Relaxed structures: Im-3m Li(100) on Pm-3n Cr3Si(110)

9 cells of Li(100) on 4 of Cr3Si(110), with [03-1] along [1-12]; the film is strained by +5.0% and −1.0% in the plane and −3.2% along its normal. The learned potential PET-MAD placed the film on the substrate, for up to three pairs of terminations. DFT then relaxed up to 6 Å on each side of the interface, with the rest of the substrate held and the rest of the film rigid, and the same atoms of each slab alone.

The interface (Cr96Li63Si32), relaxed in r2SCAN+rVV10:
191
Lattice="8.9318 6.3158 0 -8.9318 6.3158 0 0 0 35.84" pbc="T T F"
Si 0.005 0.022 6.625
Si -4.461 6.337 6.625
Si 0.005 6.337 6.625
Si 4.471 6.337 6.625
Cr -6.694 5.737 7.416
Cr -2.228 5.737 7.416
Cr 2.238 5.737 7.416
Cr 6.704 5.737 7.416
Cr -4.471 3.993 7.497
Cr -0.005 3.993 7.497
Cr 4.46 3.993 7.497
Cr -0.005 10.309 7.497
Cr -1.065 1.568 8.25
Cr -5.531 7.883 8.25
Cr -1.065 7.883 8.25
Cr 3.4 7.883 8.25
Cr 1.067 1.567 8.252
Cr -3.399 7.883 8.252
Cr 1.067 7.883 8.252
Cr 5.533 7.883 8.252
Cr -2.233 3.98 8.81
Cr 2.233 3.98 8.81
Cr -2.233 10.295 8.81
Cr 2.233 10.295 8.81
Cr -4.467 5.469 8.922
Cr -0.001 5.469 8.922
Cr 4.465 5.469 8.922
Cr -0.001 11.785 8.922
Si -4.466 3.174 9.788
Si 0 3.174 9.788
Si 4.466 3.174 9.788
Si -6.698 6.306 9.779
Si -2.232 6.306 9.779
Si 2.233 6.306 9.779
Si 6.699 6.306 9.779
Si 0 9.49 9.788
Cr -2.233 2.378 10.514
Cr 2.233 2.378 10.514
Cr -2.233 8.694 10.514
Cr 2.233 8.694 10.514
Cr 0 0.812 10.569
Cr -4.466 7.127 10.569
Cr 0 7.127 10.569
Cr 4.466 7.127 10.569
Cr -5.588 4.738 11.326
Cr -3.345 4.737 11.325
Cr -1.122 4.738 11.326
Cr 1.121 4.737 11.325
Cr 3.344 4.738 11.326
Cr 5.587 4.737 11.325
Cr -1.122 11.053 11.326
Cr 1.121 11.053 11.325
Cr 0 2.368 12.108
Cr -6.699 7.105 12.108
Cr -2.233 7.105 12.108
Cr 2.233 7.105 12.108
Cr 6.699 7.105 12.108
Cr -4.466 8.684 12.108
Cr 0 8.684 12.108
Cr 4.466 8.684 12.108
Si 0 0 12.898
Si -2.233 3.158 12.898
Si 2.233 3.158 12.898
Si -4.466 6.316 12.898
Si 0 6.316 12.898
Si 4.466 6.316 12.898
Si -2.233 9.474 12.898
Si 2.233 9.474 12.898
Cr -4.465 3.975 13.697
Cr 0.006 3.977 13.705
Cr 4.468 3.974 13.72
Cr -6.699 5.511 13.691
Cr -2.231 5.511 13.691
Cr 2.237 5.511 13.703
Cr 6.697 5.511 13.705
Cr -0.003 10.292 13.708
Cr -1.107 1.577 14.489
Cr 1.114 1.581 14.487
Cr -5.568 7.901 14.492
Cr -3.356 7.902 14.493
Cr -1.107 7.9 14.489
Cr 1.11 7.896 14.491
Cr 3.353 7.889 14.483
Cr 5.582 7.889 14.484
Cr -2.228 3.949 15.249
Cr 2.231 10.264 15.248
Cr 2.242 3.945 15.267
Cr -4.462 5.52 15.27
Cr 0.007 5.528 15.285
Cr 4.47 5.536 15.3
Cr -2.235 10.26 15.27
Cr 0 11.844 15.287
Si 0.004 3.154 16.043
Si -6.699 6.326 16.017
Si -2.223 6.326 16.014
Si 2.24 6.316 16.034
Si 6.698 6.316 16.038
Si 4.47 9.441 16.023
Si -4.459 9.471 16.094
Si 0.001 9.473 16.06
Cr -2.229 2.308 16.895
Cr 2.237 2.311 16.898
Cr -2.22 8.631 16.908
Cr 2.236 8.629 16.887
Cr 0.007 0.815 16.982
Cr -4.457 7.102 16.983
Cr 0.006 7.123 16.986
Cr 4.469 7.125 17.008
Cr -5.625 4.714 17.52
Cr -3.296 4.72 17.521
Cr -1.14 4.744 17.581
Cr 1.165 4.733 17.594
Cr 3.33 4.745 17.623
Cr 5.616 4.746 17.636
Cr -1.147 11.066 17.605
Cr 1.156 11.066 17.588
Cr -6.632 7.066 18.329
Cr -2.236 7.067 18.324
Cr 2.233 7.109 18.322
Cr 6.725 7.093 18.335
Cr -0.023 2.488 18.375
Cr -4.458 8.661 18.436
Cr 0.033 8.778 18.396
Cr 4.454 8.916 18.384
Si -2.26 3.136 19.21
Si 2.213 3.088 19.229
Si 2.242 9.444 19.226
Si -2.199 9.411 19.252
Li -4.444 6.051 19.446
Li 0.078 0.243 19.576
Li -0.027 6.442 19.59
Li 4.494 6.646 19.741
Li 0.105 10.55 20.249
Li 2.187 5.273 20.323
Li -0.068 3.934 20.408
Li 4.453 3.978 20.401
Li -6.516 5.237 20.468
Li -2.266 5.262 20.487
Li 6.661 5.271 20.499
Li -3.087 7.716 20.899
Li -4.379 3.403 20.974
Li -5.792 7.935 20.983
Li -1.699 1.689 21.121
Li 2.263 7.846 21.115
Li -0.691 8.505 21.319
Li -8.151 6.865 22.161
Li 1.406 3.143 22.38
Li 0.16 6.316 22.672
Li -4.777 6.059 22.831
Li 5.011 7.361 22.78
Li 1.878 9.996 22.799
Li -1.93 4.047 22.919
Li 3.257 5.072 22.879
Li -3.123 9.335 22.953
Li -1.153 11.583 22.953
Li -1.446 1.637 24.548
Li -4.424 3.743 24.548
Li 0.539 4.444 24.548
Li 5.501 5.146 24.548
Li -7.401 5.848 24.548
Li -2.439 6.55 24.548
Li 2.523 7.251 24.548
Li -5.416 8.655 24.548
Li -0.454 9.357 24.548
Li 1.034 1.99 26.183
Li -1.944 4.096 26.183
Li 3.018 4.797 26.183
Li -4.921 6.201 26.183
Li 0.041 6.903 26.183
Li 5.003 7.604 26.183
Li -2.936 9.008 26.183
Li 2.026 9.71 26.183
Li -0.951 11.815 26.183
Li -1.447 1.643 27.788
Li -4.424 3.748 27.788
Li 0.538 4.45 27.788
Li 5.5 5.151 27.788
Li -7.402 5.853 27.788
Li -2.44 6.555 27.788
Li 2.523 7.257 27.788
Li -5.417 8.66 27.788
Li -0.455 9.362 27.788
Li 1.032 1.994 29.578
Li -1.946 4.099 29.578
Li 3.017 4.801 29.578
Li -4.923 6.204 29.578
Li 0.039 6.906 29.578
Li 5.001 7.608 29.578
Li -2.938 9.011 29.578
Li 2.024 9.713 29.578
Li -0.953 11.818 29.578

The strained slab of Im-3m Li(100) alone (Li63), relaxed in r2SCAN+rVV10:
63
Lattice="8.9318 6.3158 0 -8.9318 6.3158 0 0 0 24" pbc="T T F"
Li 0.295 0.475 6.968
Li -2.682 2.58 6.968
Li 2.28 3.282 6.968
Li -5.66 4.685 6.968
Li -0.697 5.387 6.968
Li 4.265 6.089 6.968
Li -3.675 7.492 6.968
Li 1.287 8.194 6.968
Li -1.69 10.299 6.968
Li -0.2 2.93 8.758
Li 4.762 3.631 8.758
Li -3.177 5.035 8.758
Li 1.785 5.737 8.758
Li 6.747 6.438 8.758
Li -6.154 7.14 8.758
Li -1.192 7.842 8.758
Li 3.77 8.544 8.758
Li 0.793 10.649 8.758
Li 0.297 0.47 10.364
Li -2.681 2.576 10.364
Li 2.281 3.277 10.364
Li -5.658 4.681 10.364
Li -0.696 5.383 10.364
Li 4.266 6.084 10.364
Li -3.673 7.488 10.364
Li 1.289 8.19 10.364
Li -1.688 10.295 10.364
Li -0.199 2.925 12.002
Li 4.763 3.626 12.002
Li -3.176 5.03 12.002
Li 1.786 5.732 12.002
Li 6.748 6.433 12.002
Li -6.153 7.135 12.002
Li -1.191 7.837 12.002
Li 3.771 8.539 12.002
Li 0.794 10.644 12.002
Li 0.296 0.47 13.637
Li -2.681 2.576 13.637
Li 2.281 3.277 13.637
Li -5.658 4.681 13.637
Li -0.696 5.383 13.637
Li 4.266 6.084 13.637
Li -3.673 7.488 13.637
Li 1.289 8.19 13.637
Li -1.689 10.295 13.637
Li -0.2 2.93 15.242
Li 4.762 3.631 15.242
Li -3.177 5.035 15.242
Li 1.785 5.737 15.242
Li 6.747 6.439 15.242
Li -6.154 7.14 15.242
Li -1.192 7.842 15.242
Li 3.77 8.544 15.242
Li 0.793 10.649 15.242
Li 0.294 0.474 17.032
Li -2.683 2.579 17.032
Li 2.279 3.281 17.032
Li -5.66 4.684 17.032
Li -0.698 5.386 17.032
Li 4.264 6.088 17.032
Li -3.675 7.491 17.032
Li 1.287 8.193 17.032
Li -1.69 10.298 17.032

The interface (Cr96Li63Si32), relaxed in r2SCAN+rVV10:
191
Lattice="8.9318 6.3158 0 -8.9318 6.3158 0 0 0 35.84" pbc="T T F"
Si -2.229 3.178 6.568
Si 2.236 3.178 6.568
Si -4.462 6.297 6.567
Si 0.004 6.297 6.567
Si 4.47 6.297 6.567
Si -2.229 9.493 6.568
Si 2.236 9.493 6.568
Si 0.004 12.612 6.567
Cr -4.463 3.904 7.248
Cr 0.003 3.904 7.248
Cr 4.469 3.904 7.248
Cr -6.696 5.572 7.25
Cr -2.23 5.572 7.25
Cr 2.236 5.572 7.25
Cr 6.701 5.572 7.25
Cr 0.003 10.22 7.248
Cr -1.114 1.579 8.081
Cr 1.115 1.581 8.08
Cr -5.58 7.895 8.081
Cr -3.35 7.896 8.08
Cr -1.114 7.895 8.081
Cr 1.115 7.896 8.08
Cr 3.352 7.895 8.081
Cr 5.581 7.896 8.08
Cr -2.233 4.001 8.839
Cr 2.233 4.001 8.839
Cr -4.466 5.474 8.837
Cr 0 5.474 8.837
Cr 4.466 5.474 8.837
Cr -2.233 10.317 8.839
Cr 2.233 10.317 8.839
Cr 0 11.79 8.837
Si -4.465 3.162 9.636
Si 0.001 3.162 9.636
Si 4.466 3.162 9.636
Si -6.699 6.313 9.636
Si -2.233 6.313 9.636
Si 2.232 6.313 9.636
Si 6.698 6.313 9.636
Si 0.001 9.478 9.636
Cr -0.001 0.798 10.415
Cr -2.233 2.359 10.415
Cr 2.233 2.359 10.415
Cr -4.467 7.114 10.415
Cr -0.001 7.114 10.415
Cr 4.465 7.114 10.415
Cr -2.233 8.675 10.415
Cr 2.233 8.675 10.415
Cr -5.582 4.737 11.212
Cr -3.351 4.736 11.213
Cr -1.116 4.737 11.212
Cr 1.115 4.736 11.213
Cr 3.35 4.737 11.212
Cr 5.581 4.736 11.213
Cr -1.116 11.053 11.212
Cr 1.115 11.052 11.213
Cr 0 2.368 11.989
Cr -6.699 7.105 11.989
Cr -2.233 7.105 11.989
Cr 2.233 7.105 11.989
Cr 6.699 7.105 11.989
Cr -4.466 8.684 11.989
Cr 0 8.684 11.989
Cr 4.466 8.684 11.989
Si 0 0 12.779
Si -2.233 3.158 12.779
Si 2.233 3.158 12.779
Si -4.466 6.316 12.779
Si 0 6.316 12.779
Si 4.466 6.316 12.779
Si -2.233 9.474 12.779
Si 2.233 9.474 12.779
Cr -4.469 3.977 13.582
Cr -0.003 3.975 13.567
Cr 4.468 3.977 13.569
Cr -6.7 5.497 13.585
Cr -2.234 5.5 13.58
Cr 2.231 5.498 13.562
Cr 6.705 5.499 13.57
Cr 0.003 10.288 13.588
Cr -1.116 1.578 14.364
Cr 1.124 1.571 14.361
Cr -5.582 7.888 14.368
Cr -3.343 7.895 14.367
Cr -1.116 7.899 14.376
Cr 1.111 7.898 14.374
Cr 3.347 7.898 14.365
Cr 5.578 7.897 14.364
Cr 2.232 3.934 15.141
Cr -0.006 5.536 15.14
Cr 4.474 5.548 15.145
Cr -2.226 10.256 15.149
Cr -2.238 3.934 15.161
Cr -4.465 5.55 15.167
Cr 2.235 10.232 15.183
Cr 0.008 11.855 15.169
Si 0.002 3.126 15.886
Si -6.699 6.326 15.926
Si -2.238 6.342 15.925
Si 2.241 6.335 15.874
Si 6.7 6.346 15.894
Si -4.466 9.459 15.886
Si 0.008 9.457 15.941
Si 4.469 9.456 15.909
Cr 0.008 0.82 16.89
Cr -2.243 2.334 16.895
Cr 2.236 2.349 16.873
Cr -0.004 7.117 16.889
Cr 4.453 7.138 16.901
Cr -4.457 7.164 16.894
Cr 2.236 8.625 16.923
Cr -2.24 8.688 16.886
Cr -5.56 4.75 17.402
Cr -3.358 4.75 17.436
Cr -1.135 4.7 17.372
Cr 1.091 4.743 17.357
Cr 3.369 4.735 17.373
Cr 5.574 4.755 17.369
Cr -1.094 11.097 17.413
Cr 1.132 11.034 17.468
Cr 0.008 2.438 18.219
Cr 2.122 6.845 18.205
Cr 6.713 7.031 18.23
Cr -4.501 8.797 18.236
Cr 4.364 8.768 18.233
Cr -6.637 7.115 18.252
Cr -2.102 7.126 18.265
Cr -0.154 8.685 18.285
Li 0.102 0.09 19.537
Li -2.3 3.109 19.504
Li 2.164 3.522 19.506
Li 4.422 6.122 19.491
Li -2.225 9.963 19.539
Li -0.176 5.679 19.615
Li -4.257 6.551 19.573
Li 1.969 8.754 19.826
Li -6.054 4.769 19.949
Li 0.217 10.522 20.78
Li 4.519 3.572 20.966
Li 6.728 6.587 21.047
Li -6.391 7.497 21.043
Li -1.179 7.827 20.972
Li -0.105 2.727 21.078
Li -2.905 5.011 21.109
Li 2.084 5.979 21.056
Li 4.275 8.448 21.117
Li -3.69 7.513 22.589
Li -5.663 4.703 22.718
Li 1.325 8.313 22.682
Li 0.353 0.311 22.776
Li -0.541 5.339 22.784
Li -1.799 10.354 22.803
Li -2.539 2.619 22.905
Li 2.257 3.445 22.875
Li 4.359 5.998 22.871
Li -0.164 2.94 24.416
Li 4.798 3.642 24.416
Li -3.141 5.046 24.416
Li 1.821 5.747 24.416
Li 6.783 6.449 24.416
Li -6.119 7.151 24.416
Li -1.157 7.853 24.416
Li 3.806 8.554 24.416
Li 0.828 10.66 24.416
Li 0.331 0.486 26.052
Li -2.646 2.592 26.052
Li 2.316 3.293 26.052
Li -5.624 4.697 26.052
Li -0.661 5.399 26.052
Li 4.301 6.1 26.052
Li -3.639 7.504 26.052
Li 1.323 8.206 26.052
Li -1.654 10.311 26.052
Li -0.165 2.946 27.657
Li 4.797 3.647 27.657
Li -3.142 5.051 27.657
Li 1.82 5.753 27.657
Li 6.782 6.454 27.657
Li -6.12 7.156 27.657
Li -1.157 7.858 27.657
Li 3.805 8.56 27.657
Li 0.827 10.665 27.657
Li 0.329 0.49 29.446
Li -2.648 2.595 29.446
Li 2.314 3.297 29.446
Li -5.625 4.7 29.446
Li -0.663 5.402 29.446
Li 4.299 6.104 29.446
Li -3.641 7.507 29.446
Li 1.321 8.209 29.446
Li -1.656 10.314 29.446

The interface (Cr96Li63Si32), relaxed in r2SCAN+rVV10:
191
Lattice="8.9318 6.3158 0 -8.9318 6.3158 0 0 0 35.84" pbc="T T F"
Cr -4.464 3.892 6.621
Cr 0.002 3.892 6.621
Cr 4.467 3.892 6.621
Cr -6.694 5.574 6.619
Cr -2.228 5.574 6.619
Cr 2.237 5.574 6.619
Cr 6.703 5.574 6.619
Cr 0.001 10.208 6.621
Cr -1.131 1.581 7.416
Cr 1.128 1.575 7.417
Cr -5.597 7.897 7.416
Cr -3.338 7.891 7.417
Cr -1.131 7.896 7.416
Cr 1.128 7.891 7.417
Cr 3.335 7.896 7.416
Cr 5.594 7.891 7.417
Cr -2.235 3.997 7.905
Cr 2.231 3.997 7.905
Cr -4.468 5.474 7.909
Cr -0.002 5.474 7.909
Cr 4.464 5.474 7.909
Cr -2.235 10.313 7.905
Cr 2.231 10.313 7.905
Cr -0.002 11.79 7.909
Si -4.466 3.175 8.906
Si 0 3.176 8.906
Si 4.466 3.175 8.906
Si -6.698 6.292 8.909
Si -2.233 6.292 8.909
Si 2.233 6.292 8.909
Si 6.699 6.292 8.909
Si 0 9.491 8.906
Cr 0 0.798 9.653
Cr -2.233 2.358 9.656
Cr 2.233 2.358 9.656
Cr -4.466 7.113 9.653
Cr 0 7.113 9.653
Cr 4.466 7.113 9.653
Cr -2.233 8.674 9.656
Cr 2.233 8.674 9.656
Cr -5.582 4.735 10.43
Cr -3.351 4.734 10.43
Cr -1.116 4.735 10.43
Cr 1.115 4.734 10.43
Cr 3.35 4.735 10.43
Cr 5.581 4.734 10.43
Cr 1.115 11.05 10.43
Cr -1.116 11.051 10.43
Cr 0 2.353 11.222
Cr -6.699 7.12 11.221
Cr -2.234 7.12 11.221
Cr 2.232 7.12 11.221
Cr 6.698 7.12 11.221
Cr -4.466 8.669 11.222
Cr 0 8.669 11.222
Cr 4.466 8.669 11.222
Si 0 0 12.004
Si -2.233 3.158 12.004
Si 2.233 3.158 12.004
Si -4.466 6.316 12.004
Si 0 6.316 12.004
Si 4.466 6.316 12.004
Si -2.233 9.474 12.004
Si 2.233 9.474 12.004
Cr -4.466 3.947 12.794
Cr 0 3.947 12.794
Cr 4.466 3.947 12.794
Cr -6.699 5.526 12.794
Cr -2.233 5.526 12.794
Cr 2.233 5.526 12.794
Cr 6.699 5.526 12.794
Cr 0 10.263 12.794
Cr -1.118 1.573 13.592
Cr 1.119 1.574 13.592
Cr -5.582 7.894 13.59
Cr -3.352 7.898 13.593
Cr -1.116 7.9 13.592
Cr 1.116 7.9 13.595
Cr 3.349 7.895 13.595
Cr 5.583 7.889 13.595
Cr -2.236 3.949 14.355
Cr 2.236 3.96 14.355
Cr -4.468 5.513 14.356
Cr 0.003 5.526 14.354
Cr 4.467 5.525 14.366
Cr -2.23 10.264 14.369
Cr 2.231 10.262 14.367
Cr -0.002 11.839 14.369
Si 0 3.158 15.146
Si 4.474 3.173 15.172
Si -6.706 6.298 15.171
Si -2.232 6.318 15.152
Si 2.237 6.331 15.169
Si 6.702 6.306 15.173
Si -0.003 9.483 15.173
Si 4.461 9.46 15.169
Cr 2.244 2.326 15.939
Cr -4.478 7.145 15.944
Cr 0.005 0.838 15.992
Cr -2.229 2.326 15.961
Cr -0.004 7.148 15.963
Cr 4.474 7.135 16.004
Cr -2.237 8.634 15.994
Cr 2.225 8.652 16.007
Cr -5.593 4.719 16.726
Cr -3.352 4.732 16.69
Cr -1.117 4.737 16.689
Cr 1.119 4.742 16.684
Cr 5.588 4.744 16.747
Cr 3.359 4.754 16.723
Cr 1.113 11.045 16.749
Cr -1.115 11.054 16.741
Cr 0.018 2.48 17.48
Cr -2.254 6.991 17.499
Cr -6.706 7.121 17.494
Cr 2.238 7.067 17.526
Cr 6.718 7.098 17.5
Cr -4.462 8.664 17.496
Cr -0.016 8.693 17.501
Cr 4.466 8.714 17.519
Si 2.248 3.139 18.217
Si -4.488 6.334 18.229
Si 0.008 0.051 18.335
Si -2.235 3.131 18.262
Si 0.004 6.342 18.259
Si -2.243 9.429 18.324
Si 4.486 6.343 18.361
Si 2.22 9.44 18.367
Li 4.432 3.982 19.387
Li -4.246 4.213 19.416
Li 1.985 5.234 19.428
Li 6.703 5.438 19.43
Li -6.669 5.487 19.392
Li -0.003 10.344 19.435
Li -0.553 1.973 19.917
Li -1.226 4.806 19.898
Li -1.551 7.626 19.909
Li 3.383 7.902 19.927
Li 0.927 7.75 20.28
Li 5.854 8.016 20.287
Li 2.135 2.199 20.527
Li -4.204 7.136 20.596
Li 4.084 5.699 21.317
Li -2.33 9.739 21.282
Li 2.603 10.08 21.323
Li 0.052 12.37 21.27
Li -3.48 4.257 22.376
Li 1.227 5.125 22.361
Li -0.614 2.395 22.724
Li 4.178 3.009 22.706
Li 6.452 5.983 22.711
Li -6.433 6.424 22.705
Li -1.632 7.029 22.708
Li 0.22 9.772 22.691
Li 3.333 7.874 22.892
Li 1.85 2.606 24.383
Li -1.128 4.711 24.383
Li 3.834 5.412 24.383
Li -4.105 6.816 24.383
Li 0.857 7.518 24.383
Li 5.819 8.22 24.383
Li -2.12 9.623 24.383
Li 2.842 10.325 24.383
Li -0.135 12.43 24.383
Li -0.633 2.257 26.018
Li -3.61 4.362 26.018
Li 1.352 5.064 26.018
Li 6.314 5.765 26.018
Li -6.587 6.467 26.018
Li -1.625 7.169 26.018
Li 3.337 7.871 26.018
Li -4.602 9.274 26.018
Li 0.36 9.976 26.018
Li 1.849 2.611 27.623
Li -1.129 4.716 27.623
Li 3.834 5.418 27.623
Li -4.106 6.821 27.623
Li 0.856 7.523 27.623
Li 5.818 8.225 27.623
Li -2.121 9.628 27.623
Li 2.841 10.33 27.623
Li -0.136 12.435 27.623
Li -0.634 2.26 29.413
Li -3.612 4.365 29.413
Li 1.35 5.067 29.413
Li 6.312 5.769 29.413
Li -6.589 6.471 29.413
Li -1.627 7.172 29.413
Li 3.335 7.874 29.413
Li -4.604 9.278 29.413
Li 0.358 9.979 29.413
